Relaxed structures from a DFT study of an O vacancy in a stack of monoclinic HfO2(010) between Pt(111) electrodes

They can include metastable forms and reference structures, such as a clean host or a free molecule. Learned potentials proposed many of the starting structures, and made any amorphous part.

A periodic cell (Hf56O111Pt80, net moment 26.7 μB), relaxed in HSE06:
247
Lattice="10.9768 0 0 3.1423 9.7328 0 -0.1696 0.1661 30.4492" pbc="T T T"
Pt 6.302 4.672 0.004
Pt 9.377 9.646 0.047
Pt 7.58 2.246 0.098
Pt 10.314 2.372 0.06
Pt 9.124 4.828 0.054
Pt 5.196 7.182 0.087
Pt 2.416 7.254 0.112
Pt 10.61 7.28 0.06
Pt 12.035 9.648 0.116
Pt 3.887 9.715 0.189
Pt 2.19 3.944 2.232
Pt 4.93 3.889 2.238
Pt 3.488 1.458 2.261
Pt 3.694 6.339 2.29
Pt 6.461 6.318 2.275
Pt 5.156 8.806 2.347
Pt 6.185 1.447 2.392
Pt 0.744 1.523 2.39
Pt 7.698 3.884 2.364
Pt 10.437 3.89 2.352
Pt 9.193 6.322 2.362
Pt 11.921 6.365 2.385
Pt 7.925 8.746 2.362
Pt 8.949 1.471 2.499
Pt 10.648 8.785 2.47
Pt 13.392 8.798 2.458
Pt 3.546 3.051 4.511
Pt 5.031 5.477 4.536
Pt 2.073 0.614 4.631
Pt 4.797 0.623 4.617
Pt 6.295 3.033 4.588
Pt 11.78 3.053 4.634
Pt 2.314 5.468 4.576
Pt 7.779 5.504 4.594
Pt 6.493 7.916 4.565
Pt 9.041 3.066 4.724
Pt 10.531 5.488 4.657
Pt 3.754 7.909 4.685
Pt 9.271 7.928 4.673
Pt 12.021 7.928 4.696
Pt 7.562 0.629 4.795
Pt 10.314 0.628 4.751
Pt 4.909 2.191 6.834
Pt 3.648 4.649 6.797
Pt 6.437 4.656 6.782
Pt 5.15 7.093 6.84
Pt 2.166 2.188 6.874
Pt 11.88 4.663 6.884
Pt 7.919 7.065 6.859
Pt 6.578 9.465 6.888
Pt 10.398 2.206 7.02
Pt 7.715 2.267 7.013
Pt 9.169 4.668 6.954
Pt 2.419 7.082 7.007
Pt 10.633 7.107 6.964
Pt 3.823 9.499 6.97
Pt 9.302 9.513 7.006
Pt 12.062 9.501 7.087
Pt 5.1 3.845 8.99
Pt 3.526 1.259 9.14
Pt 2.373 3.844 9.057
Pt 6.529 6.233 9.082
Pt 0.725 1.239 9.219
Pt 6.327 1.43 9.16
Pt 3.819 6.283 9.241
Pt 7.867 3.925 9.338
Pt 12.04 6.266 9.266
Pt 7.921 8.523 9.251
Pt 10.708 8.695 9.337
Pt 10.568 3.84 9.35
Pt 5.182 8.607 9.372
Pt 9.353 6.237 9.451
Pt 13.447 8.634 9.503
Pt 9.032 1.378 9.57
O 3.575 0.953 11.145
O 6.341 1.789 11.117
O 2.38 3.741 11.063
O 0.882 1.28 11.238
O 4.35 6.006 11.203
O 7.558 4.392 11.379
O 7.754 7.976 11.439
O 10.278 8.832 11.382
Hf 11.502 3.149 11.669
Hf 6.334 6.147 11.768
Hf 12.323 8.816 11.902
Hf 5.317 0.263 11.953
Hf 7.945 2.546 12.133
Hf 9.552 6.979 12.168
Hf 5.246 9.684 12.183
Hf 3.485 4.644 12.444
O 11.645 7.14 12.724
O 9.969 2.479 12.846
O 5.476 4.761 13.032
O 3.01 8.99 13.197
O 8.526 0.46 13.32
O 5.431 7.755 13.26
O 3.78 0.105 13.372
O 1.443 4.073 13.371
O 10.056 5.409 13.448
O 7.759 6.431 13.39
O 6.165 1.563 13.483
O 3.817 3.003 13.612
O 9.244 8.557 13.634
O 1.421 1.248 13.688
O 2.974 6.075 13.729
O 7.749 3.483 13.909
Hf 10.389 1.06 14.302
Hf 11.929 5.84 14.355
Hf 5.692 3.348 14.492
Hf 7.276 8.22 14.466
Hf 3.837 7.588 14.746
Hf 6.996 0.262 14.901
Hf 2.287 2.653 14.906
Hf 8.562 5.079 14.864
O 12.764 7.429 15.44
O 11.193 2.518 15.543
O 6.522 4.907 15.582
O 8.177 9.686 15.716
O 8.891 0.793 15.881
O 5.731 8.066 15.891
O 3.407 9.316 15.934
O 1.828 4.447 15.992
O 10.47 5.672 15.963
O 8.106 6.854 16.023
O 6.533 1.979 16.088
O 4.203 3.182 16.063
O 4.141 6.165 16.309
O 2.634 1.236 16.365
O 8.891 3.754 16.43
O 10.477 8.569 16.375
Hf 10.915 3.867 17.028
Hf 6.144 6.247 16.971
Hf 12.496 8.716 16.958
Hf 4.633 1.37 17.082
Hf 4.922 9.48 17.443
Hf 8.108 2.224 17.467
Hf 3.359 4.631 17.453
Hf 9.66 7.062 17.465
O 10.105 2.362 18.189
O 5.365 4.78 18.184
O 11.65 7.238 18.166
O 6.921 9.636 18.301
O 1.465 4.051 18.522
O 7.705 6.428 18.499
O 5.357 7.654 18.548
O 3.051 8.929 18.481
O 8.57 0.407 18.56
O 6.16 1.569 18.604
O 3.824 2.835 18.638
O 10.084 5.294 18.617
O 1.468 1.138 18.924
O 7.714 3.509 19
O 3.005 5.999 18.951
O 9.209 8.465 19.075
Hf 7.188 8.071 19.537
Hf 10.482 0.982 19.627
Hf 5.698 3.417 19.637
Hf 11.98 5.846 19.636
Hf 7.136 0.212 19.981
Hf 2.311 2.632 20.071
Hf 8.561 5.034 20.111
Hf 3.813 7.512 20.051
O 12.775 7.409 20.74
O 11.325 2.419 20.829
O 6.553 4.892 20.8
O 8.907 0.777 21.095
O 4.2 3.264 21.148
O 10.438 5.643 21.126
O 5.783 8.069 21.057
O 6.347 1.705 21.234
O 1.821 4.434 21.169
O 8.095 6.875 21.183
O 3.44 9.298 21.175
O 2.856 1.138 21.404
O 8.906 3.614 21.502
O 4.202 6.167 21.512
O 10.357 8.666 21.581
Hf 10.888 3.839 22.25
Hf 6.196 6.315 22.262
Hf 12.476 8.759 22.264
Hf 4.621 1.585 22.456
Hf 3.347 4.68 22.629
Hf 4.983 9.497 22.644
Hf 9.658 7.112 22.696
Hf 8.081 2.162 22.76
O 11.659 7.227 23.325
O 7.122 9.584 23.264
O 10.068 2.332 23.382
O 5.344 4.824 23.38
O 3.801 2.887 23.744
O 1.46 4.053 23.706
O 10.076 5.277 23.703
O 7.763 6.592 23.727
O 5.393 7.744 23.694
O 3.045 8.931 23.666
O 8.506 0.391 23.817
O 6.193 1.677 23.883
O 7.71 3.67 24.012
O 2.998 6.046 24.032
O 1.567 1.136 24.093
O 9.455 8.356 24.372
Hf 11.995 5.825 24.794
Hf 10.461 0.931 24.878
Hf 5.734 3.495 24.875
Hf 7.402 8.352 24.897
Hf 8.563 5.159 25.204
Hf 3.856 7.495 25.23
Hf 2.304 2.699 25.341
Hf 7.085 0.168 25.557
O 6.612 4.969 25.91
O 11.303 2.426 25.991
O 8.188 9.849 26.038
O 12.924 7.065 26.068
O 4.23 3.12 26.207
O 10.385 5.683 26.192
O 5.787 8.103 26.163
O 8.955 0.736 26.282
O 3.457 9.246 26.259
O 8.944 3.564 26.355
O 1.761 4.425 26.414
O 4.279 6.045 26.639
O 8.111 6.904 26.588
O 2.644 1.355 26.789
O 6.575 2.029 26.762
O 10.58 8.612 27.157
Hf 10.714 3.812 27.389
Hf 4.59 1.546 27.51
Hf 6.212 6.338 27.457
Hf 5.04 9.423 27.714
Hf 2.57 5.849 27.782
Hf 7.767 3.214 28.038
Hf 9.831 6.876 27.961
Hf 12.572 9.512 28.026
O 6.343 4.611 28.434
O 9.016 4.934 28.4
O 11.508 5.51 28.387
O 6.93 9.631 28.442
O 9.68 2.374 28.473
O 5.019 7.554 28.545
O 13.118 7.655 28.516
O 0.286 0.333 28.646
Pt 4.737 2.452 30.153
Pt 3.435 4.898 30.189
Pt 7.773 7.368 30.336
Pt 2.036 2.546 30.439
Pt 11.747 4.991 30.426
Pt 6.54 9.846 30.44

A periodic cell (Hf56O111Pt80, net moment 28.2 μB), relaxed in HSE06:
247
Lattice="10.9768 0 0 3.1423 9.7328 0 -0.1696 0.1661 30.4492" pbc="T T T"
Pt 2.211 2.365 0.009
Pt 6.311 4.651 0.015
Pt 10.618 7.263 0.048
Pt 6.713 9.67 0.012
Pt 7.589 2.224 0.1
Pt 10.315 2.356 0.053
Pt 9.131 4.815 0.053
Pt 2.42 7.236 0.109
Pt 5.2 7.163 0.098
Pt 9.389 9.629 0.06
Pt 12.05 9.625 0.071
Pt 3.879 9.698 0.189
Pt 2.196 3.939 2.24
Pt 3.494 1.458 2.278
Pt 4.937 3.882 2.251
Pt 10.442 3.888 2.346
Pt 3.702 6.331 2.293
Pt 6.468 6.309 2.289
Pt 5.164 8.799 2.349
Pt 6.196 1.44 2.403
Pt 0.746 1.519 2.384
Pt 7.705 3.875 2.365
Pt 9.2 6.318 2.368
Pt 11.927 6.359 2.38
Pt 7.932 8.745 2.38
Pt 13.396 8.788 2.448
Pt 8.957 1.461 2.484
Pt 10.658 8.778 2.461
Pt 3.545 3.049 4.525
Pt 5.03 5.476 4.542
Pt 2.073 0.613 4.631
Pt 4.797 0.619 4.628
Pt 6.295 3.031 4.596
Pt 11.78 3.055 4.634
Pt 2.312 5.469 4.579
Pt 7.779 5.498 4.599
Pt 6.495 7.914 4.573
Pt 10.319 0.627 4.736
Pt 9.042 3.061 4.715
Pt 10.529 5.488 4.654
Pt 3.754 7.907 4.679
Pt 9.274 7.928 4.681
Pt 12.02 7.927 4.691
Pt 7.565 0.627 4.79
Pt 4.903 2.188 6.84
Pt 3.641 4.649 6.803
Pt 6.429 4.653 6.787
Pt 5.143 7.091 6.838
Pt 2.16 2.188 6.878
Pt 11.872 4.663 6.886
Pt 7.913 7.062 6.865
Pt 6.574 9.463 6.894
Pt 10.392 2.209 7.012
Pt 7.708 2.268 7.009
Pt 9.16 4.664 6.954
Pt 2.412 7.08 7.005
Pt 10.63 7.107 6.967
Pt 3.817 9.499 6.96
Pt 9.296 9.509 7.01
Pt 12.059 9.508 7.072
Pt 5.09 3.845 8.994
Pt 3.516 1.257 9.144
Pt 2.362 3.844 9.063
Pt 6.517 6.23 9.083
Pt 0.716 1.244 9.211
Pt 6.321 1.435 9.153
Pt 3.808 6.284 9.243
Pt 7.862 3.929 9.345
Pt 12.029 6.264 9.264
Pt 7.91 8.514 9.265
Pt 10.686 8.688 9.333
Pt 10.563 3.837 9.356
Pt 5.17 8.61 9.353
Pt 9.024 1.38 9.546
Pt 9.346 6.23 9.451
Pt 13.431 8.638 9.482
O 3.56 0.951 11.143
O 6.336 1.792 11.103
O 2.373 3.746 11.062
O 0.867 1.279 11.223
O 4.347 6.013 11.198
O 7.543 4.382 11.375
O 7.762 7.994 11.403
O 10.288 8.848 11.369
Hf 11.498 3.144 11.69
Hf 6.333 6.151 11.78
Hf 12.333 8.826 11.91
Hf 5.31 0.277 11.955
Hf 7.921 2.54 12.174
Hf 9.558 6.998 12.181
Hf 5.226 9.693 12.209
Hf 3.479 4.653 12.449
O 11.65 7.156 12.722
O 9.951 2.486 12.845
O 5.473 4.783 13.037
O 3.029 9.014 13.178
O 8.528 0.467 13.314
O 5.433 7.766 13.256
O 3.773 0.116 13.369
O 1.442 4.091 13.364
O 10.054 5.431 13.448
O 7.763 6.457 13.379
O 6.186 1.596 13.464
O 3.824 3.018 13.613
O 9.237 8.583 13.612
O 1.416 1.29 13.666
O 2.978 6.085 13.732
O 7.742 3.514 13.916
Hf 10.389 1.065 14.319
Hf 11.929 5.851 14.369
Hf 5.694 3.38 14.513
Hf 7.275 8.235 14.481
Hf 3.84 7.586 14.771
Hf 6.993 0.277 14.91
Hf 2.29 2.678 14.914
Hf 8.563 5.099 14.886
O 12.769 7.451 15.428
O 11.194 2.534 15.532
O 6.519 4.949 15.593
O 8.179 9.715 15.697
O 8.884 0.808 15.873
O 10.469 5.667 15.95
O 5.733 8.085 15.893
O 3.406 9.336 15.922
O 1.829 4.467 15.985
O 8.112 6.877 16.023
O 6.531 1.999 16.079
O 4.202 3.212 16.058
O 4.142 6.198 16.327
O 10.479 8.568 16.346
O 2.627 1.26 16.356
O 8.885 3.76 16.427
Hf 10.906 3.875 17.033
Hf 6.161 6.289 17.019
Hf 12.484 8.731 16.967
Hf 4.63 1.4 17.081
Hf 8.095 2.228 17.49
Hf 3.36 4.652 17.463
Hf 9.66 7.073 17.477
Hf 4.923 9.496 17.451
O 11.675 7.217 18.131
O 10.099 2.351 18.169
O 5.366 4.804 18.184
O 6.93 9.656 18.251
O 1.465 4.063 18.512
O 7.721 6.487 18.526
O 3.04 8.936 18.476
O 8.529 0.411 18.569
O 6.156 1.61 18.593
O 3.816 2.855 18.626
O 10.088 5.296 18.612
O 5.371 7.705 18.573
O 1.462 1.132 18.933
O 7.721 3.545 18.989
O 3.019 6.004 18.964
O 9.282 8.438 19.017
Hf 10.448 0.978 19.625
Hf 5.705 3.436 19.64
Hf 11.987 5.857 19.632
Hf 7.258 8.198 19.599
Hf 7.047 0.224 20.031
Hf 2.296 2.634 20.064
Hf 8.557 5.069 20.105
Hf 3.831 7.522 20.056
O 12.779 7.412 20.733
O 11.286 2.455 20.78
O 6.549 4.919 20.789
O 8.896 0.781 21.097
O 4.201 3.239 21.125
O 10.447 5.663 21.122
O 5.779 8.088 21.084
O 1.823 4.434 21.167
O 8.103 6.878 21.209
O 3.426 9.306 21.182
O 6.448 1.857 21.261
O 2.752 1.204 21.477
O 8.906 3.651 21.511
O 4.199 6.163 21.515
O 10.385 8.66 21.601
Hf 10.886 3.842 22.226
Hf 12.471 8.757 22.25
Hf 6.194 6.323 22.251
Hf 4.646 1.51 22.353
Hf 3.359 4.647 22.622
Hf 8.08 2.165 22.731
Hf 9.657 7.109 22.695
Hf 4.97 9.491 22.654
O 11.665 7.22 23.335
O 7.078 9.593 23.304
O 10.087 2.327 23.364
O 5.348 4.813 23.366
O 3.815 2.843 23.711
O 1.463 4.033 23.701
O 10.076 5.272 23.706
O 7.756 6.583 23.742
O 5.384 7.723 23.712
O 3.038 8.912 23.684
O 8.51 0.393 23.81
O 6.19 1.633 23.871
O 7.704 3.651 24.016
O 3.002 6.016 24.044
O 1.543 1.102 24.137
O 9.44 8.355 24.369
Hf 5.718 3.459 24.825
Hf 11.994 5.807 24.774
Hf 10.45 0.936 24.853
Hf 7.383 8.351 24.882
Hf 8.547 5.144 25.187
Hf 3.841 7.488 25.22
Hf 2.31 2.672 25.31
Hf 7.077 0.176 25.524
O 6.599 4.93 25.904
O 11.299 2.413 25.986
O 12.912 7.037 26.082
O 8.188 9.828 26.056
O 4.228 3.1 26.191
O 10.381 5.668 26.191
O 5.768 8.102 26.167
O 8.943 0.741 26.265
O 3.396 9.217 26.31
O 8.939 3.557 26.359
O 1.759 4.395 26.407
O 4.277 6.031 26.636
O 8.102 6.881 26.601
O 2.639 1.337 26.789
O 6.573 2.011 26.769
O 10.606 8.59 27.143
Hf 10.717 3.797 27.366
Hf 6.201 6.304 27.424
Hf 4.59 1.532 27.489
Hf 5.046 9.408 27.719
Hf 2.574 5.794 27.759
Hf 9.84 6.858 27.926
Hf 12.616 9.426 27.925
Hf 7.771 3.2 28.026
O 6.35 4.603 28.449
O 9.01 4.936 28.411
O 11.514 5.48 28.39
O 9.691 2.391 28.481
O 13.151 7.594 28.523
O 6.928 9.636 28.468
O 5.066 7.538 28.561
O 0.287 0.311 28.658
Pt 4.746 2.436 30.173
Pt 3.442 4.881 30.201
Pt 11.749 4.978 30.424
Pt 7.782 7.367 30.39

A periodic cell (Hf56O112Pt80, net moment 27.6 μB), relaxed in HSE06:
248
Lattice="10.9768 0 0 3.1423 9.7328 0 -0.1696 0.1661 30.4492" pbc="T T T"
Pt 2.201 2.355 0.026
Pt 6.303 4.629 0.023
Pt 7.94 7.203 -0.001
Pt 10.607 7.253 0.041
Pt 12.047 9.605 0.035
Pt 6.697 9.663 0.034
Pt 7.587 2.208 0.11
Pt 10.31 2.342 0.057
Pt 9.123 4.806 0.06
Pt 5.18 7.146 0.111
Pt 2.402 7.22 0.125
Pt 9.384 9.617 0.074
Pt 3.853 9.685 0.178
Pt 3.499 1.463 2.297
Pt 2.205 3.938 2.253
Pt 4.948 3.881 2.269
Pt 10.45 3.894 2.349
Pt 3.715 6.328 2.302
Pt 6.476 6.305 2.302
Pt 5.171 8.799 2.344
Pt 6.206 1.438 2.418
Pt 0.748 1.518 2.372
Pt 7.715 3.873 2.367
Pt 9.209 6.322 2.378
Pt 11.936 6.359 2.384
Pt 7.938 8.751 2.398
Pt 13.402 8.785 2.441
Pt 8.965 1.457 2.475
Pt 10.667 8.775 2.454
Pt 3.556 3.051 4.542
Pt 5.042 5.48 4.548
Pt 2.083 0.614 4.626
Pt 4.806 0.62 4.64
Pt 6.306 3.032 4.607
Pt 11.791 3.059 4.632
Pt 2.323 5.472 4.587
Pt 7.789 5.497 4.603
Pt 10.539 5.491 4.649
Pt 6.505 7.917 4.58
Pt 10.335 0.631 4.719
Pt 9.053 3.059 4.708
Pt 3.763 7.91 4.674
Pt 9.288 7.932 4.692
Pt 12.031 7.931 4.688
Pt 7.577 0.627 4.784
Pt 3.65 4.651 6.81
Pt 6.435 4.652 6.793
Pt 5.151 7.091 6.835
Pt 2.169 2.189 6.879
Pt 4.912 2.187 6.851
Pt 9.168 4.661 6.949
Pt 11.879 4.663 6.888
Pt 7.921 7.059 6.87
Pt 3.826 9.502 6.947
Pt 6.585 9.463 6.898
Pt 10.403 2.213 7
Pt 7.718 2.269 7.007
Pt 2.421 7.082 7.004
Pt 10.641 7.107 6.967
Pt 9.307 9.507 7.015
Pt 12.069 9.513 7.059
Pt 5.095 3.848 9.002
Pt 3.524 1.254 9.148
Pt 6.329 1.442 9.15
Pt 2.366 3.839 9.069
Pt 6.518 6.229 9.084
Pt 0.723 1.249 9.199
Pt 3.81 6.285 9.243
Pt 12.033 6.262 9.257
Pt 7.915 8.507 9.273
Pt 5.172 8.612 9.328
Pt 10.682 8.685 9.33
Pt 10.572 3.832 9.358
Pt 7.869 3.933 9.35
Pt 9.353 6.224 9.442
Pt 9.032 1.381 9.517
Pt 13.429 8.642 9.468
O 3.556 0.947 11.14
O 6.343 1.794 11.095
O 2.377 3.75 11.06
O 0.866 1.277 11.204
O 4.347 6.025 11.194
O 7.545 4.384 11.368
O 7.775 8.007 11.373
O 10.301 8.86 11.357
Hf 11.506 3.138 11.712
Hf 6.332 6.16 11.794
Hf 12.347 8.834 11.92
Hf 5.312 0.289 11.959
Hf 7.913 2.544 12.203
Hf 9.566 7.014 12.195
Hf 5.215 9.703 12.234
Hf 3.48 4.662 12.454
O 11.657 7.169 12.72
O 9.942 2.491 12.837
O 5.475 4.796 13.035
O 5.437 7.772 13.247
O 3.049 9.035 13.161
O 8.533 0.472 13.308
O 3.771 0.123 13.366
O 1.446 4.108 13.356
O 10.057 5.449 13.45
O 7.768 6.479 13.37
O 6.197 1.618 13.452
O 1.413 1.331 13.641
O 3.83 3.032 13.614
O 9.237 8.601 13.594
O 2.984 6.094 13.733
O 7.74 3.537 13.919
Hf 10.392 1.07 14.336
Hf 11.934 5.862 14.383
Hf 5.698 3.402 14.532
Hf 7.276 8.246 14.497
Hf 3.843 7.584 14.793
Hf 6.994 0.289 14.917
Hf 2.294 2.699 14.924
Hf 8.565 5.115 14.903
O 12.774 7.47 15.419
O 11.194 2.552 15.518
O 6.518 4.979 15.596
O 8.183 9.738 15.676
O 8.881 0.823 15.865
O 10.471 5.669 15.941
O 5.73 8.094 15.888
O 3.405 9.356 15.907
O 1.831 4.484 15.98
O 8.118 6.897 16.018
O 6.533 2.014 16.067
O 4.201 3.231 16.055
O 2.616 1.282 16.349
O 4.139 6.218 16.34
O 10.48 8.572 16.326
O 8.881 3.772 16.427
Hf 10.901 3.884 17.039
Hf 12.476 8.748 16.979
Hf 4.629 1.418 17.085
Hf 6.173 6.315 17.057
Hf 8.087 2.234 17.506
Hf 3.366 4.663 17.475
Hf 9.661 7.082 17.483
Hf 4.923 9.507 17.456
O 10.103 2.343 18.146
O 11.693 7.209 18.107
O 5.369 4.811 18.179
O 6.931 9.639 18.173
O 1.468 4.072 18.506
O 7.734 6.512 18.534
O 3.033 8.943 18.469
O 8.514 0.42 18.569
O 6.162 1.641 18.574
O 3.813 2.858 18.624
O 10.095 5.3 18.608
O 5.369 7.727 18.583
O 1.467 1.121 18.952
O 7.733 3.569 18.987
O 3.029 6.006 18.975
O 9.331 8.429 18.979
Hf 10.424 0.979 19.623
Hf 11.993 5.868 19.629
Hf 7.296 8.293 19.646
Hf 5.714 3.443 19.654
Hf 6.977 0.241 20.077
Hf 2.281 2.642 20.067
Hf 8.552 5.102 20.096
Hf 3.84 7.532 20.062
O 11.244 2.496 20.734
O 12.786 7.414 20.731
O 6.54 4.957 20.768
O 8.107 9.824 20.75
O 8.883 0.789 21.097
O 4.191 3.231 21.118
O 10.454 5.688 21.12
O 5.759 8.103 21.102
O 1.818 4.442 21.169
O 8.106 6.885 21.228
O 3.408 9.32 21.186
O 6.525 2.008 21.26
O 8.904 3.699 21.528
O 4.19 6.166 21.524
O 2.642 1.292 21.565
O 10.431 8.638 21.609
Hf 10.885 3.854 22.209
Hf 6.187 6.335 22.241
Hf 12.468 8.759 22.237
Hf 4.65 1.447 22.26
Hf 3.36 4.628 22.623
Hf 8.081 2.186 22.707
Hf 9.661 7.109 22.692
Hf 4.952 9.504 22.667
O 10.102 2.33 23.348
O 5.352 4.815 23.354
O 11.672 7.224 23.355
O 7.019 9.63 23.366
O 3.81 2.856 23.725
O 1.454 4.033 23.704
O 10.073 5.277 23.713
O 5.376 7.715 23.73
O 3.031 8.907 23.698
O 8.51 0.405 23.802
O 7.748 6.586 23.754
O 6.182 1.609 23.86
O 7.693 3.643 24.027
O 2.999 6.001 24.066
O 1.515 1.086 24.18
O 9.423 8.37 24.359
Hf 10.437 0.951 24.833
Hf 5.691 3.44 24.788
Hf 11.989 5.806 24.768
Hf 7.362 8.359 24.871
Hf 8.526 5.138 25.173
Hf 3.838 7.484 25.208
Hf 2.316 2.659 25.292
Hf 7.066 0.199 25.485
O 6.579 4.915 25.897
O 11.287 2.411 25.987
O 12.897 7.036 26.115
O 8.188 9.814 26.075
O 4.228 3.089 26.204
O 10.373 5.657 26.196
O 5.756 8.1 26.182
O 8.933 0.731 26.251
O 3.369 9.195 26.333
O 8.926 3.559 26.369
O 1.754 4.379 26.404
O 4.27 6.024 26.637
O 8.096 6.867 26.621
O 2.633 1.324 26.793
O 6.575 1.996 26.783
O 10.62 8.566 27.132
Hf 10.714 3.789 27.349
Hf 6.19 6.282 27.401
Hf 4.59 1.517 27.478
Hf 2.581 5.739 27.745
Hf 5.038 9.401 27.729
Hf 12.628 9.301 27.819
Hf 9.839 6.843 27.9
Hf 7.771 3.19 28.025
O 8.989 4.95 28.431
O 11.515 5.45 28.401
O 9.697 2.431 28.504
O 6.345 4.595 28.461
O 6.913 9.649 28.5
O 5.104 7.527 28.581
O 13.176 7.521 28.553
O 0.25 0.272 28.655
Pt 4.741 2.424 30.209
Pt 3.436 4.865 30.22
Pt 11.739 4.969 30.432
